Relaxed structures: P-6m2 MoC(11-20) on P42/mnm TaO2(100)

1 cell of MoC(11-20) on 1 of TaO2(100), with [0001] along [001]; the film is strained by +1.2% and −1.8% in the plane and +0.2% along its normal. The learned potential PET-MAD placed the film on the substrate, for up to three pairs of terminations. DFT then relaxed up to 6 Å on each side of the interface, with the rest of the substrate held and the rest of the film rigid, and the same atoms of each slab alone.

The interface (8 C, 8 Mo, 10 O and 5 Ta atoms), relaxed in r2SCAN+rVV10:
31
Lattice="2.8534 0 0 0 4.948 0 0 0 35.84" pbc="T T F"
O 1.43 0.385 6.54
Ta 0.005 4.895 7.776
O 1.429 3.616 8.469
O 2.849 1.283 9.126
Ta 1.426 2.454 10.152
O 2.849 3.616 11.122
O 1.424 1.103 11.573
Ta 0 0 12.618
O 1.425 3.85 13.535
O 2.85 1.437 13.988
Ta 1.424 2.429 15.147
O 2.851 3.647 15.847
O 1.424 0.984 16.418
Ta 2.85 4.945 17.655
O 1.424 3.364 17.894
C 1.424 0.845 19.138
Mo 2.851 2.505 19.24
Mo 2.851 0.045 20.636
C 1.424 3.326 20.68
C 1.424 0.853 22.096
Mo 2.851 2.511 22.108
Mo 2.85 0.04 23.553
C 1.424 3.34 23.56
C 1.422 0.862 25.005
Mo 2.851 2.516 25.014
C 1.424 3.333 26.45
Mo 2.851 0.042 26.453
C 1.425 0.893 27.921
Mo 2.853 2.533 27.92
C 1.426 3.498 29.16
Mo 2.851 4.926 29.272

The strained slab of P-6m2 MoC(11-20) alone (8 C and 8 Mo atoms), relaxed in r2SCAN+rVV10:
16
Lattice="2.8534 0 0 0 4.948 0 0 0 23.04" pbc="T T F"
Mo 2.851 2.576 6.525
C 1.424 1.142 6.601
Mo 2.851 0.172 7.894
C 1.424 3.48 7.897
C 1.424 0.991 9.351
Mo 2.851 2.648 9.354
Mo 2.851 0.166 10.796
C 1.424 3.464 10.804
C 1.423 0.987 12.25
Mo 2.852 2.641 12.26
Mo 2.852 0.168 13.699
C 1.424 3.458 13.695
C 1.425 1.018 15.166
Mo 0 2.659 15.166
C 1.427 3.623 16.406
Mo 2.852 0.104 16.518
